Relaxed point defects in LaHfN2 (R-3m)

Each is one defect in a periodic cell, named by the atoms that it adds and removes. Nearby atoms may have rearranged, and its site needn't be the most stable one. Unless it was free, the lattice is the bulk crystal's, which may come from another functional.

O in place of one N atom (Hf18La18N35O), relaxed in r2SCAN:
72
Lattice="10.0999 0 0 -5.0499 -8.7468 0 13.4665 7.7749 -11.7875" pbc="T T T"
N 15.174 -0.972 -11.786
N 11.795 4.88 -11.786
N 18.517 4.859 -11.785
La 6.738 -1.941 -10.172
La 10.102 -1.942 -10.169
La 13.468 -1.941 -10.207
La 8.419 0.973 -10.169
La 11.779 0.969 -10.21
La 15.156 0.97 -10.213
La 10.103 3.887 -10.207
La 13.468 3.894 -10.213
La 16.834 3.888 -10.207
N 5.059 -2.911 -8.305
N 8.417 -2.921 -8.288
N 11.776 -2.912 -8.302
N 6.729 0.004 -8.288
N 10.103 0.002 -8.29
N 13.467 0.005 -8.284
N 8.416 2.908 -8.302
N 11.788 2.914 -8.284
N 15.147 2.914 -8.282
Hf 3.369 -3.886 -7.249
Hf 6.739 -3.886 -7.24
Hf 10.099 -3.887 -7.237
Hf 5.054 -0.968 -7.24
Hf 8.42 -0.97 -7.24
Hf 11.784 -0.967 -7.241
Hf 6.733 1.942 -7.237
Hf 10.105 1.942 -7.241
Hf 13.469 1.945 -7.234
N 3.368 -1.949 -5.899
N 6.73 -1.946 -5.896
N 10.102 -1.948 -5.894
N 5.049 0.977 -5.889
N 8.414 0.976 -5.894
N 11.787 0.974 -5.892
N 6.733 3.887 -5.894
N 10.096 3.891 -5.899
N 13.47 3.884 -5.889
Hf 5.047 -2.917 -4.553
Hf 11.783 -2.914 -4.55
Hf 8.418 2.915 -4.55
Hf 8.412 -2.914 -4.547
Hf 6.733 -0.005 -4.547
Hf 10.096 -0.002 -4.547
Hf 13.463 -0.004 -4.548
Hf 11.777 2.914 -4.548
Hf 15.148 2.914 -4.538
N 3.37 -3.886 -3.506
N 6.729 -3.886 -3.504
N 10.101 -3.879 -3.486
N 5.049 -0.977 -3.504
N 8.413 -0.974 -3.498
N 11.788 -0.975 -3.5
N 6.741 1.94 -3.486
N 10.099 1.949 -3.5
N 13.458 1.939 -3.483
La 1.683 -4.86 -1.581
La 5.048 -4.866 -1.575
La 8.413 -4.859 -1.581
La 3.36 -1.942 -1.575
La 6.738 -1.941 -1.577
La 10.098 -1.944 -1.619
La 5.049 0.969 -1.581
La 8.415 0.97 -1.619
La 11.779 0.969 -1.616
N 3.378 -5.851 0
N 6.721 -5.852 -0.002
N 0 -5.831 -0.002
N 1.672 -2.896 0
O 0 0 0
N 3.343 0 -0.002
